Relaxed point defects in Ag2BeSiO4 (I-4)

Each is one defect in a periodic cell, named by the atoms that it adds and removes. Nearby atoms may have rearranged, and its site needn't be the most stable one. Unless it was free, the lattice is the bulk crystal's, which may come from another functional.

O in place of one Si atom (Ag16Be8O33Si7, charge +1, atomic moments summing to 0.9 μB), loosely relaxed in r2SCAN:
64
Lattice="-9.7324 0 0 0 -9.7324 0 -4.8662 -4.8662 7.5017" pbc="T T T"
Be -7.225 -7.326 0.048
Be -2.413 -7.298 0.033
Be -2.272 -2.419 0.018
Be -7.441 -2.298 -0.001
Ag -9.725 -9.673 0.091
O -7.819 -3.664 0.821
O -6.649 -6.051 0.876
O -1.868 -6.066 0.925
O -3.019 -3.621 0.875
O -6.715 -1.176 0.893
O -2.911 -8.575 0.978
O -7.837 -8.487 1.033
O -1.707 -1.286 1.091
Ag -4.859 -2.434 1.749
Si -7.291 -4.882 1.806
Si -2.474 -4.845 1.819
Si -2.341 -9.774 1.948
Si -7.239 -9.723 1.919
Ag -4.922 -7.344 1.888
Ag -9.634 -2.501 1.867
Ag -9.722 -7.335 1.974
O -3.7 -5.407 2.734
O -8.443 -10.383 2.838
O -8.539 -5.44 2.752
O -10.984 -4.283 2.77
O -6.133 -4.283 2.787
O -3.582 -10.34 2.854
O -10.873 -9.185 2.915
O -6.027 -9.193 2.861
Ag -2.578 -7.356 3.558
Be -9.746 -4.78 3.647
Be -4.916 -4.907 3.688
Ag -7.273 -2.501 3.681
Ag -2.463 -2.502 3.733
Be -9.675 -9.861 3.816
Be -4.796 -9.735 3.757
Ag -7.856 -7.131 4.441
O -5.49 -6.19 4.569
O -10.793 -6.03 4.584
O -10.335 -11.096 4.696
O -4.196 -8.532 4.725
O -9.177 -3.756 4.714
O -4.385 -3.667 4.654
O -5.384 -10.921 4.766
O -9.001 -8.881 4.934
Ag -7.248 -9.893 5.357
Si -4.813 -12.177 5.648
Ag -12.12 -9.786 5.593
Si -4.888 -7.32 5.585
Ag -7.091 -4.672 5.61
Si -9.713 -12.262 5.661
Ag -12.321 -4.709 5.705
O -10.319 -6.727 5.757
O -11.241 -7.649 6.226
O -13.267 -11.662 6.521
O -8.464 -11.641 6.523
O -6.043 -7.995 6.533
O -6.005 -12.69 6.636
O -13.524 -6.618 6.595
O -8.068 -6.418 6.571
O -10.85 -12.864 6.677
Ag -9.729 -9.476 7.192
Ag -9.503 -5.011 7.433
Ag -14.584 -9.811 7.494

O in place of one Si atom (Ag16Be8O33Si7, charge -1, atomic moments summing to 0.9 μB), loosely relaxed in r2SCAN:
64
Lattice="-9.7324 0 0 0 -9.7324 0 -4.8662 -4.8662 7.5017" pbc="T T T"
Be -7.268 -7.335 0.041
Be -2.25 -2.402 0.036
Ag -9.718 -9.665 0.077
Be -2.425 -7.292 0.066
O -7.793 -3.681 0.752
O -6.69 -6.088 0.896
O -3.002 -3.599 0.9
O -6.733 -1.201 0.867
O -2.859 -8.57 1.019
O -7.877 -8.501 1.021
O -1.863 -6.058 0.955
O -1.678 -1.278 1.099
Ag -4.88 -2.444 1.707
Si -7.295 -4.873 1.783
Si -2.475 -4.832 1.836
Ag -9.596 -2.531 1.849
Si -7.252 -9.746 1.879
Ag -4.901 -7.335 1.857
Si -2.305 -9.78 1.969
Ag -9.699 -7.351 2.107
O -8.564 -5.376 2.72
O -3.713 -5.384 2.734
O -8.448 -10.408 2.784
O -3.562 -10.346 2.849
O -5.999 -9.226 2.767
O -6.143 -4.26 2.769
O -10.987 -4.246 2.769
O -10.847 -9.212 2.93
Ag -2.58 -7.372 3.644
Be -4.81 -9.745 3.724
Be -4.944 -4.905 3.681
Be -9.777 -4.809 3.69
Ag -7.315 -2.503 3.735
Be -9.626 -9.868 3.832
Ag -2.463 -2.48 3.757
Ag -7.929 -7.146 4.49
O -10.723 -6.037 4.474
O -5.514 -6.187 4.553
O -10.304 -11.127 4.695
O -5.358 -10.955 4.68
O -4.257 -8.541 4.705
O -9.178 -3.768 4.749
O -4.417 -3.691 4.669
O -8.996 -8.906 4.888
Ag -7.167 -9.899 5.46
Si -4.837 -12.172 5.623
Ag -12.08 -9.768 5.581
Si -4.89 -7.304 5.576
Ag -12.306 -4.721 5.631
Si -9.738 -12.285 5.701
Ag -7.104 -4.683 5.666
O -10.301 -6.61 5.811
O -11.187 -7.637 6.242
O -13.314 -11.66 6.525
O -13.493 -6.596 6.531
O -10.936 -12.872 6.649
O -6.044 -12.652 6.609
O -5.983 -7.942 6.6
O -8.059 -6.434 6.6
O -8.56 -11.719 6.663
Ag -9.661 -9.397 7.09
Be -12.27 -7.173 7.416
Ag -4.879 -9.818 7.467
Ag -9.53 -4.984 7.499

O in place of one Si atom (Ag16Be8O33Si7, charge -3, atomic moments summing to 0.9 μB), loosely relaxed in r2SCAN:
64
Lattice="-9.7324 0 0 0 -9.7324 0 -4.8662 -4.8662 7.5017" pbc="T T T"
Be -7.345 -7.252 0.085
Be -7.238 -2.547 0.278
O -2.912 -3.507 0.728
O -1.875 -5.975 0.836
O -1.751 -1.15 0.911
O -7.944 -8.487 1.03
O -2.864 -8.426 1.026
O -6.743 -1.112 0.981
O -6.857 -6.076 1.067
O -8.023 -3.607 1.27
Ag -4.944 -7.265 1.726
Si -2.426 -4.694 1.701
Ag -9.877 -7.327 1.808
Si -2.372 -9.729 1.869
Ag -4.836 -2.58 1.918
Ag -9.746 -2.26 1.854
Si -7.261 -9.663 1.957
Si -7.379 -4.898 2.042
O -3.674 -5.19 2.623
O -10.92 -4.102 2.587
O -3.64 -10.325 2.704
O -6.031 -9.072 2.836
O -8.429 -10.354 2.866
O -10.902 -9.276 2.888
O -8.63 -5.488 2.926
O -6.19 -4.369 3.022
Ag -2.677 -7.318 3.35
Be -9.878 -4.741 3.644
Be -4.792 -9.715 3.681
Ag -2.512 -2.434 3.744
Be -9.694 -9.932 3.842
Be -4.815 -4.878 3.752
Ag -7.377 -12.195 3.856
Ag -8.33 -7.326 4.157
O -10.978 -5.788 4.228
O -10.387 -11.215 4.617
O -5.354 -10.93 4.623
O -4.117 -8.609 4.671
O -5.093 -6.148 4.653
O -4.279 -3.622 4.713
O -9.291 -3.814 4.792
O -9.127 -9.066 4.983
O -10.425 -6.8 5.065
Ag -7.113 -9.655 5.492
Si -4.823 -12.106 5.61
Ag -11.707 -9.189 5.584
Si -4.629 -7.356 5.603
Si -9.829 -12.31 5.692
Ag -7.069 -4.687 5.759
Ag -12.232 -4.812 5.897
O -7.962 -6.508 6.273
O -6.084 -12.603 6.515
O -8.581 -11.726 6.572
O -13.385 -11.58 6.597
O -5.804 -7.901 6.588
O -13.142 -6.877 6.583
O -11.006 -12.758 6.716
Ag -9.787 -5.858 7.131
Ag -9.575 -9.843 7.26
Be -7.103 -7.209 7.333
O -10.798 -8.119 7.394
Be -7.311 -12.115 7.49
Ag -14.426 -9.738 7.457
Ag -14.514 -4.904 7.495

O in place of one Si atom (Ag16Be8O33Si7, charge +3, atomic moments summing to 2.8 μB), loosely relaxed in r2SCAN:
64
Lattice="-9.7324 0 0 0 -9.7324 0 -4.8662 -4.8662 7.5017" pbc="T T T"
Ag -9.651 -9.624 0.128
Be -7.228 -7.297 0.057
Be -7.475 -2.317 0.088
O -2.89 -8.574 0.895
O -1.837 -6.059 0.886
O -6.624 -6.008 0.868
O -7.882 -3.639 0.941
O -3.024 -3.63 0.853
O -6.711 -1.15 0.918
O -1.719 -1.264 0.991
O -7.845 -8.452 1.059
Ag -4.869 -7.361 1.781
Si -7.253 -4.869 1.844
Si -2.449 -4.844 1.8
Ag -4.844 -2.454 1.814
Si -2.34 -9.765 1.892
Si -7.23 -9.691 1.941
Ag -9.756 -7.293 1.908
Ag -9.673 -2.411 1.858
O -3.655 -5.431 2.742
O -3.586 -10.305 2.797
O -8.485 -5.467 2.804
O -10.942 -4.296 2.752
O -6.092 -4.265 2.809
O -8.428 -10.352 2.878
O -10.873 -9.188 2.886
O -6.027 -9.127 2.87
Ag -2.541 -7.346 3.455
Be -9.641 -4.636 3.545
Be -4.775 -9.678 3.718
Be -4.879 -4.881 3.705
Ag -7.275 -2.514 3.717
Ag -2.448 -2.481 3.702
Be -9.696 -9.892 3.827
Ag -8.085 -7.19 4.288
O -4.302 -3.627 4.626
O -10.356 -11.129 4.675
O -5.337 -10.871 4.738
O -4.183 -8.446 4.67
O -5.5 -6.076 4.677
O -10.998 -6.171 4.81
O -9.143 -3.794 4.76
O -8.989 -8.965 5.033
Ag -7.17 -9.882 5.293
Si -4.787 -12.15 5.603
Ag -12.196 -9.784 5.564
Si -4.881 -7.287 5.596
Si -9.718 -12.276 5.664
O -10.402 -6.892 5.816
Ag -12.314 -4.695 5.777
Ag -7.026 -4.8 5.875
O -11.252 -7.824 6.427
O -8.091 -6.459 6.427
O -6.048 -12.691 6.505
O -8.491 -11.604 6.52
O -6.061 -8.016 6.484
O -13.294 -11.645 6.556
O -13.526 -6.63 6.648
O -10.858 -12.865 6.689
Ag -9.755 -9.576 7.132
Ag -9.562 -5.115 7.431
Be -7.278 -12.13 7.483
Ag -14.548 -9.765 7.479
Be -7.158 -7.337 7.474

Ag in place of one O atom (Ag17Be8O31Si8, charge +1), loosely relaxed in r2SCAN:
64
Lattice="-9.7324 0 0 0 -9.7324 0 -4.8662 -4.8662 7.5017" pbc="T T T"
Be -2.444 -2.416 0.024
Ag -4.968 -9.601 0.099
Be -7.322 -2.35 0.076
O -7.889 -8.455 0.95
O -2.999 -8.502 0.885
O -1.841 -6.08 0.914
O -6.714 -6.021 0.867
O -3.013 -3.665 0.924
O -7.856 -3.604 0.976
O -6.757 -1.153 1.011
O -1.85 -1.249 0.972
Ag -9.802 -2.594 1.599
Si -2.518 -9.742 1.804
Si -7.316 -9.652 1.899
Ag -9.749 -7.289 1.94
Ag -4.886 -7.252 1.884
Si -7.283 -4.858 1.862
Si -2.425 -4.876 1.857
Ag -4.902 -2.449 1.867
O -3.729 -10.266 2.747
O -10.99 -9.281 2.744
O -8.552 -10.291 2.807
O -3.608 -5.473 2.815
O -8.515 -5.43 2.78
O -10.941 -4.284 2.783
O -6.061 -4.33 2.803
O -6.14 -9.077 2.873
Be -10.048 -10.446 3.173
Be -4.885 -9.687 3.748
Be -4.84 -4.885 3.733
Be -9.711 -4.808 3.729
Ag -2.551 -2.479 3.665
Ag -7.248 -2.434 3.717
Ag -12.079 -7.301 3.8
Ag -7.259 -7.138 3.872
O -10.366 -11.079 4.548
Ag -9.193 -8.794 4.482
O -5.424 -10.946 4.65
O -9.085 -3.629 4.639
O -4.252 -8.512 4.733
O -5.381 -6.084 4.698
O -4.302 -3.647 4.665
O -10.331 -5.907 4.793
Si -9.716 -12.203 5.585
Si -4.847 -12.15 5.592
Ag -12.076 -9.649 5.61
Ag -12.233 -4.823 5.625
Ag -7.245 -4.816 5.634
Si -4.844 -7.291 5.656
Ag -7.1 -9.779 5.792
Si -9.744 -7.03 5.807
O -10.932 -12.717 6.535
O -13.342 -11.572 6.491
O -8.524 -11.566 6.507
O -6.054 -12.698 6.551
O -6.077 -7.839 6.588
O -13.41 -6.699 6.634
O -10.939 -7.697 6.682
O -8.517 -6.524 6.727
Ag -9.72 -9.671 7.372
Ag -4.864 -14.54 7.47
Be -12.153 -12.125 7.471
Be -7.292 -12.146 7.472
Ag -14.513 -9.815 7.481

Ag in place of one O atom (Ag17Be8O31Si8, charge +3), loosely relaxed in r2SCAN:
64
Lattice="-9.7324 0 0 0 -9.7324 0 -4.8662 -4.8662 7.5017" pbc="T T T"
Be -7.311 -7.217 0.001
Ag -9.645 -4.945 0.004
Ag -5.082 -9.601 0.242
Be -7.366 -2.353 0.168
O -3.092 -8.621 0.744
O -3.003 -3.745 0.838
O -1.903 -1.307 0.841
O -1.886 -6.189 0.943
O -6.712 -5.977 0.872
O -7.903 -8.413 1
O -7.892 -3.561 1.087
O -6.789 -1.097 1.075
Ag -9.859 -2.527 1.606
Si -2.527 -9.81 1.717
Si -2.427 -4.923 1.828
Ag -9.753 -7.263 1.876
Ag -4.825 -7.179 1.87
Si -7.271 -4.839 1.905
Ag -4.847 -2.511 1.937
Si -7.345 -9.584 1.983
O -10.993 -9.299 2.634
O -3.732 -10.313 2.686
O -10.915 -4.324 2.717
O -8.474 -5.47 2.845
O -3.598 -5.46 2.833
O -6.045 -4.316 2.843
O -6.102 -9.022 2.891
O -8.515 -10.166 2.981
Be -10.017 -10.336 3.257
Ag -2.49 -2.535 3.629
Be -4.839 -9.702 3.734
Ag -12.063 -7.352 3.725
Ag -7.148 -7.136 3.72
Be -9.719 -4.81 3.693
Be -4.807 -4.877 3.766
Ag -7.268 -2.434 3.753
O -10.399 -11.008 4.603
O -5.401 -10.94 4.633
Ag -9.287 -8.554 4.624
O -9.164 -3.633 4.65
O -4.163 -8.509 4.674
O -5.35 -6.087 4.731
O -10.349 -6.004 4.717
O -4.247 -3.637 4.682
Ag -12.127 -9.707 5.548
Si -9.749 -12.179 5.588
Si -4.84 -12.144 5.591
Si -4.779 -7.319 5.629
Ag -7.228 -4.798 5.562
Ag -7.145 -9.831 5.761
Ag -12.258 -4.793 5.761
Si -9.919 -6.589 6.14
O -8.359 -6.834 6.328
O -6.072 -12.711 6.511
O -13.368 -11.561 6.533
O -8.537 -11.536 6.483
O -6.006 -7.976 6.512
O -10.945 -12.717 6.567
O -13.366 -6.719 6.634
O -10.887 -7.668 6.816
Ag -9.752 -9.685 7.343
Be -7.312 -12.188 7.431
Be -7.253 -7.413 7.419
Ag -4.879 -14.546 7.47

Ag in place of one O atom (Ag17Be8O31Si8, charge +2, atomic moments summing to 0.8 μB), loosely relaxed in r2SCAN:
64
Lattice="-9.7324 0 0 0 -9.7324 0 -4.8662 -4.8662 7.5017" pbc="T T T"
Ag -9.624 -4.963 0.015
Be -2.44 -2.424 0.016
Ag -4.969 -9.603 0.132
Be -7.345 -2.356 0.101
O -3.006 -8.514 0.862
O -1.841 -6.085 0.913
O -6.703 -6.013 0.868
O -3.023 -3.671 0.903
O -7.891 -8.446 0.957
O -7.873 -3.599 1.007
O -1.851 -1.251 0.96
O -6.752 -1.144 1.01
Ag -9.818 -2.578 1.6
Si -2.514 -9.741 1.798
Si -2.428 -4.875 1.847
Si -7.321 -9.644 1.904
Ag -4.865 -7.242 1.864
Si -7.277 -4.858 1.87
Ag -4.894 -2.457 1.898
Ag -9.756 -7.304 1.967
O -3.729 -10.262 2.741
O -10.983 -9.26 2.739
O -8.542 -10.273 2.833
O -8.506 -5.459 2.793
O -3.611 -5.465 2.807
O -10.938 -4.283 2.771
O -6.064 -4.325 2.814
O -6.157 -9.065 2.899
Be -10.039 -10.42 3.184
Be -4.831 -4.875 3.734
Be -9.718 -4.808 3.713
Ag -2.536 -2.479 3.656
Ag -7.25 -2.431 3.734
Be -4.883 -9.69 3.753
Ag -12.135 -7.304 3.777
Ag -7.206 -7.136 3.77
Ag -9.148 -8.765 4.529
O -10.357 -11.049 4.565
O -9.107 -3.643 4.647
O -5.426 -10.944 4.654
O -4.248 -8.511 4.725
O -5.376 -6.078 4.7
O -10.35 -5.962 4.738
O -4.287 -3.641 4.661
Si -9.72 -12.198 5.583
Si -4.839 -12.15 5.592
Ag -12.107 -9.68 5.579
Si -4.842 -7.294 5.648
Ag -7.229 -4.805 5.594
Ag -12.238 -4.812 5.653
Ag -7.072 -9.806 5.876
Si -9.805 -6.978 5.857
O -10.927 -12.723 6.541
O -6.048 -12.701 6.547
O -13.338 -11.569 6.494
O -8.515 -11.549 6.491
O -6.105 -7.86 6.54
O -13.417 -6.709 6.643
O -10.951 -7.73 6.696
O -8.499 -6.545 6.669
Ag -9.732 -9.688 7.349
Ag -4.864 -14.533 7.459
Be -7.28 -12.155 7.469
Be -12.153 -12.12 7.475

Be in place of one O atom (Ag16Be9O31Si8, charge +2), loosely relaxed in r2SCAN:
64
Lattice="-9.7324 0 0 0 -9.7324 0 -4.8662 -4.8662 7.5017" pbc="T T T"
Ag -4.896 -9.576 0.004
Ag -9.564 -4.911 0.124
Be -2.43 -2.342 0.094
Ag -4.931 -4.671 0.315
O -7.901 -8.519 0.817
O -3.019 -8.408 0.9
O -6.727 -6.096 0.884
O -1.814 -6.014 0.862
O -6.67 -1.192 0.886
O -7.802 -3.662 0.98
O -2.992 -3.616 0.991
O -1.862 -1.139 1.018
Si -7.323 -9.714 1.76
Si -2.498 -9.627 1.846
Ag -9.764 -2.536 1.751
Ag -9.714 -7.279 1.913
Si -7.275 -4.932 1.903
Si -2.399 -4.866 1.876
Ag -4.942 -7.297 1.967
Ag -4.892 -2.337 1.954
O -8.591 -10.351 2.607
O -3.711 -10.177 2.784
O -11.004 -9.094 2.821
O -6.258 -9.093 2.847
O -8.479 -5.511 2.844
O -3.596 -5.478 2.805
O -10.923 -4.299 2.826
O -6.023 -4.346 2.767
Be -9.88 -9.996 3.342
Ag -7.257 -2.46 3.643
Ag -2.504 -2.419 3.622
Be -4.949 -9.661 3.715
Be -9.693 -4.88 3.738
Be -4.836 -4.893 3.745
Ag -12.171 -7.26 3.835
Ag -8.015 -8.047 4.141
O -5.462 -10.978 4.584
O -9.124 -3.591 4.603
O -4.272 -3.629 4.637
O -10.084 -10.751 4.744
O -4.398 -8.511 4.725
O -5.412 -6.05 4.7
O -10.256 -6.045 4.751
Ag -7.254 -4.931 5.535
Si -9.731 -12.207 5.572
Si -4.874 -12.161 5.563
Be -8.985 -10.068 5.643
Ag -12.262 -9.683 5.562
Ag -12.216 -4.886 5.596
Si -9.659 -7.187 5.745
Si -4.875 -7.246 5.65
Ag -6.787 -9.664 5.86
O -10.991 -12.683 6.425
O -6.112 -12.693 6.492
O -13.393 -11.552 6.479
O -8.562 -11.425 6.484
O -10.895 -7.926 6.518
O -13.332 -6.753 6.552
O -6.053 -7.726 6.686
O -8.549 -6.585 6.758
Be -12.196 -12.138 7.427
Ag -4.922 -4.844 7.428
Be -7.262 -12.104 7.47
Be -12.139 -7.306 7.496

Be in place of one O atom (Ag16Be9O31Si8, charge +4), loosely relaxed in r2SCAN:
64
Lattice="-9.7324 0 0 0 -9.7324 0 -4.8662 -4.8662 7.5017" pbc="T T T"
Ag -0.067 -9.648 0.014
Ag -9.691 -4.906 0.068
Be -2.398 -2.398 0.104
Ag -4.936 -0.055 0.074
Be -7.686 -2.197 0.325
Ag -4.937 -4.687 0.504
O -6.721 -5.938 0.807
O -3.047 -8.485 0.852
O -1.901 -6.057 0.879
O -3.046 -3.666 0.941
O -7.928 -8.399 1.028
O -7.918 -3.567 0.978
O -1.87 -1.175 1.012
O -6.823 -1.125 1.033
Ag -9.847 -7.302 1.778
Si -2.497 -9.655 1.858
Ag -4.853 -7.345 1.894
Si -2.447 -4.892 1.879
Si -7.319 -4.809 1.858
Si -7.384 -9.618 1.958
Ag -9.855 -2.416 1.99
Ag -4.949 -2.314 2.015
O -3.725 -10.21 2.778
O -8.506 -5.474 2.765
O -3.669 -5.466 2.805
O -10.97 -4.318 2.814
O -6.107 -4.289 2.816
O -8.604 -10.238 2.865
O -11.055 -9.099 2.873
O -6.197 -9.045 2.938
Be -9.882 -9.769 3.629
Ag -7.254 -7.13 3.673
Be -9.748 -4.893 3.679
Ag -2.555 -2.437 3.676
Ag -7.349 -12.137 3.76
Be -4.889 -9.678 3.755
Ag -12.219 -7.259 3.842
Be -4.862 -4.858 3.761
O -5.438 -10.975 4.605
O -10.211 -6.232 4.572
O -5.446 -6.072 4.717
O -9.187 -3.731 4.687
O -4.298 -3.654 4.677
O -10.313 -10.948 4.82
O -4.315 -8.504 4.762
O -9.307 -8.775 5.056
Si -9.195 -7.18 5.322
Si -9.827 -12.347 5.639
Si -4.89 -12.169 5.591
Ag -12.296 -9.721 5.609
Ag -12.196 -4.867 5.637
Ag -7.245 -4.828 5.576
Ag -6.886 -9.622 5.658
Si -4.861 -7.26 5.675
Be -9.301 -10.164 5.777
O -6.16 -12.691 6.485
O -13.422 -11.593 6.542
O -8.645 -11.46 6.465
O -11.012 -12.825 6.602
O -13.341 -6.678 6.566
O -6.049 -7.787 6.666
O -8.526 -6.732 6.669
Be -12.223 -12.135 7.496
Be -7.327 -12.121 7.456

Be in place of one O atom (Ag16Be9O31Si8, charge -2), loosely relaxed in r2SCAN:
64
Lattice="-9.7324 0 0 0 -9.7324 0 -4.8662 -4.8662 7.5017" pbc="T T T"
Be -2.452 -7.299 0.015
Ag -4.898 -4.772 0.049
Ag -0.031 -4.839 0.041
Be -7.418 -2.404 0.042
Be -2.497 -2.473 0.065
O -7.697 -8.496 0.809
O -6.622 -1.204 0.783
O -2.986 -8.535 0.93
O -1.856 -1.234 0.917
O -1.9 -6.123 0.984
O -6.768 -6.02 0.962
O -3.008 -3.661 1.09
O -7.894 -3.605 1.081
Si -7.159 -9.728 1.719
Si -2.406 -9.742 1.822
Ag -9.654 -7.224 1.84
Ag -4.922 -7.277 1.881
Si -2.472 -4.94 1.949
Ag -9.875 -2.584 1.851
Ag -4.882 -2.369 1.891
Si -7.297 -4.849 1.967
O -8.463 -10.384 2.456
O -5.932 -9.264 2.665
O -10.846 -9.179 2.66
O -6.041 -4.295 2.848
O -3.503 -10.269 2.884
O -3.667 -5.52 2.9
O -10.976 -4.419 2.885
O -8.46 -5.433 2.958
Be -9.725 -10.053 3.198
Ag -7.223 -12.122 3.729
Be -4.781 -9.713 3.717
Be -9.73 -4.86 3.819
Be -4.888 -4.915 3.823
Ag -12.16 -2.473 3.802
Ag -12.066 -7.347 3.853
Ag -7.769 -7.662 3.976
O -5.226 -11.009 4.599
O -9.233 -3.478 4.566
O -9.904 -10.619 4.668
O -4.339 -8.474 4.714
O -5.535 -6.084 4.739
O -4.28 -3.727 4.795
O -10.253 -6.004 4.856
Be -9.1 -9.318 5.226
Ag -7.023 -9.854 5.441
Si -4.854 -12.189 5.642
Si -9.689 -12.035 5.575
Ag -12.171 -9.752 5.632
Ag -7.388 -4.912 5.607
Si -4.967 -7.294 5.667
Ag -12.14 -4.883 5.71
Si -9.823 -7.324 5.774
O -11.101 -12.39 6.268
O -6.138 -12.692 6.516
O -11.213 -7.804 6.516
O -6.147 -7.886 6.629
O -8.598 -11.683 6.688
O -13.487 -11.561 6.668
O -13.549 -6.718 6.68
O -8.671 -6.726 6.806
Ag -9.72 -14.374 7.35
Ag -4.853 -14.498 7.457
Be -12.166 -12.048 7.462

Be in place of one O atom (Ag16Be9O31Si8, charge +3, atomic moments summing to 0.7 μB), loosely relaxed in r2SCAN:
64
Lattice="-9.7324 0 0 0 -9.7324 0 -4.8662 -4.8662 7.5017" pbc="T T T"
Ag -0.056 -9.623 0.022
Ag -0.041 -4.902 0.014
Ag -4.93 -0.103 0.01
Be -2.422 -2.408 0.102
Be -7.683 -2.2 0.301
Ag -4.942 -4.655 0.501
O -6.717 -5.973 0.806
O -3.036 -8.485 0.861
O -1.905 -6.058 0.906
O -7.893 -3.597 0.887
O -7.925 -8.431 1.008
O -3.027 -3.658 0.983
O -1.861 -1.177 0.995
O -6.843 -1.157 1.057
Si -7.337 -4.822 1.821
Si -2.477 -9.66 1.854
Ag -9.822 -7.285 1.852
Ag -4.832 -7.316 1.892
Si -2.445 -4.89 1.907
Si -7.362 -9.621 1.963
Ag -9.833 -2.415 1.981
Ag -4.932 -2.294 1.99
O -8.559 -5.428 2.69
O -3.68 -10.219 2.802
O -11.022 -9.109 2.849
O -3.672 -5.466 2.822
O -6.128 -4.297 2.791
O -8.555 -10.194 2.942
O -6.111 -9.056 2.853
O -10.979 -4.312 2.853
Be -9.879 -9.754 3.671
Be -4.854 -9.669 3.75
Ag -7.245 -7.162 3.703
Be -9.738 -4.915 3.689
Ag -7.332 -2.431 3.747
Ag -2.545 -2.427 3.692
Be -4.881 -4.85 3.757
Ag -12.163 -7.273 3.901
O -5.444 -10.93 4.627
O -10.196 -6.222 4.61
O -5.432 -6.05 4.721
O -9.156 -3.744 4.685
O -4.327 -3.624 4.657
O -10.327 -11.01 4.795
O -4.304 -8.48 4.758
O -9.515 -8.799 5.152
Si -9.084 -7.199 5.257
Ag -6.997 -9.499 5.468
Si -9.814 -12.374 5.636
Si -4.899 -12.143 5.589
Ag -12.186 -4.874 5.564
Ag -7.257 -4.869 5.647
Ag -12.275 -9.661 5.712
Si -4.866 -7.243 5.675
Be -9.38 -10.19 5.802
O -6.165 -12.671 6.485
O -13.412 -11.596 6.535
O -8.662 -11.462 6.474
O -10.997 -12.857 6.604
O -13.354 -6.649 6.57
O -6.041 -7.787 6.674
O -8.598 -6.795 6.728
Be -12.219 -12.16 7.489
Be -7.324 -12.11 7.469

Be in place of one O atom (Ag16Be9O31Si8, charge -1, atomic moments summing to 0.7 μB), loosely relaxed in r2SCAN:
64
Lattice="-9.7324 0 0 0 -9.7324 0 -4.8662 -4.8662 7.5017" pbc="T T T"
Be -2.432 -7.33 0.043
Be -7.315 -2.416 0.014
Ag -9.684 -4.864 0.051
Ag -4.879 -4.798 0.081
Be -2.458 -2.442 0.062
O -7.782 -8.507 0.805
O -6.628 -1.182 0.838
O -6.769 -6.064 0.933
O -3.019 -8.531 0.954
O -1.864 -6.114 0.97
O -2.99 -3.657 1.035
O -7.82 -3.618 1.022
O -1.865 -1.231 0.966
Si -7.224 -9.707 1.745
Ag -9.799 -2.562 1.77
Si -2.484 -9.756 1.854
Ag -4.916 -7.272 1.894
Ag -9.676 -7.248 1.881
Si -7.275 -4.877 1.931
Si -2.438 -4.913 1.921
Ag -4.874 -2.414 1.899
O -8.503 -10.346 2.542
O -10.953 -9.205 2.745
O -3.654 -10.29 2.842
O -6.107 -9.159 2.795
O -10.944 -4.345 2.834
O -6.015 -4.333 2.806
O -3.618 -5.498 2.888
O -8.462 -5.418 2.914
Be -9.841 -10.135 3.197
Be -4.887 -9.713 3.748
Ag -7.226 -2.412 3.696
Ag -12.065 -7.323 3.834
Be -4.866 -4.918 3.791
Be -9.707 -4.807 3.769
Ag -12.171 -2.464 3.782
Ag -7.796 -7.744 4.027
O -9.187 -3.459 4.546
O -5.406 -10.985 4.648
O -9.929 -10.632 4.711
O -4.338 -8.522 4.717
O -5.484 -6.104 4.711
O -4.315 -3.683 4.735
O -10.256 -5.913 4.83
Be -9.199 -9.361 5.249
Si -4.892 -12.183 5.63
Si -9.674 -12.07 5.595
Ag -12.191 -9.72 5.617
Si -4.908 -7.301 5.646
Ag -7.331 -4.89 5.561
Si -9.717 -7.188 5.707
Ag -12.191 -4.858 5.655
Ag -7.096 -9.844 5.757
O -11.061 -12.476 6.304
O -11.007 -7.813 6.519
O -6.119 -12.736 6.558
O -13.463 -11.559 6.589
O -6.087 -7.847 6.641
O -13.431 -6.754 6.609
O -8.554 -11.692 6.671
O -8.568 -6.647 6.741
Ag -9.755 -14.379 7.397
Be -12.184 -12.081 7.438
Ag -4.879 -4.841 7.449

Be in place of one Ag atom (Ag15Be9O32Si8, charge +1), loosely relaxed in r2SCAN:
64
Lattice="-9.7324 0 0 0 -9.7324 0 -4.8662 -4.8662 7.5017" pbc="T T T"
Ag -4.891 -9.692 0.036
Be -7.284 -7.328 0.025
Be -7.364 -2.399 0.05
Be -0.466 -1.722 0.113
O -2.965 -8.515 0.911
O -6.712 -6.053 0.916
O -1.842 -6.042 0.864
O -7.929 -3.651 0.942
O -3.019 -3.628 0.913
O -6.768 -1.215 0.948
O -1.717 -1.171 0.86
O -7.84 -8.494 0.982
Ag -9.716 -7.345 1.749
Si -2.357 -9.693 1.847
Ag -4.876 -7.322 1.845
Si -2.416 -4.853 1.825
Si -7.311 -9.723 1.887
Si -7.296 -4.861 1.867
Ag -4.903 -2.4 1.866
Ag -9.566 -2.507 2.317
O -3.578 -10.321 2.745
O -8.52 -10.303 2.839
O -6.071 -9.208 2.846
O -10.92 -9.138 2.82
O -8.483 -5.445 2.829
O -3.619 -5.432 2.765
O -10.922 -4.282 2.751
O -6.065 -4.264 2.767
Be -4.811 -9.773 3.729
Ag -7.368 -7.337 3.707
Ag -2.433 -7.28 3.668
Be -9.726 -4.897 3.739
Be -4.845 -4.853 3.689
Ag -7.176 -12.183 3.84
Ag -2.468 -12.174 3.781
Be -9.74 -9.71 3.78
O -5.441 -6.112 4.566
O -10.316 -10.963 4.683
O -5.35 -10.971 4.706
O -4.254 -8.53 4.731
O -10.341 -6.077 4.659
O -4.27 -3.693 4.685
O -9.171 -3.643 4.664
O -9.185 -8.519 4.766
Ag -7.272 -9.777 5.543
Si -4.873 -7.277 5.514
Si -9.732 -12.171 5.628
Si -9.816 -7.279 5.631
Ag -12.178 -4.87 5.635
Ag -7.28 -4.834 5.617
Si -4.837 -12.229 5.652
Ag -12.139 -9.787 5.702
O -6.082 -12.767 6.537
O -8.511 -11.585 6.541
O -11.1 -7.797 6.507
O -10.925 -12.751 6.58
O -13.355 -11.643 6.571
O -6.065 -7.677 6.624
O -8.616 -6.694 6.593
O -13.678 -6.617 6.769
Be -7.268 -12.168 7.452
Ag -14.567 -9.796 7.484
Ag -9.744 -9.728 7.484
Be -7.467 -7.297 7.481
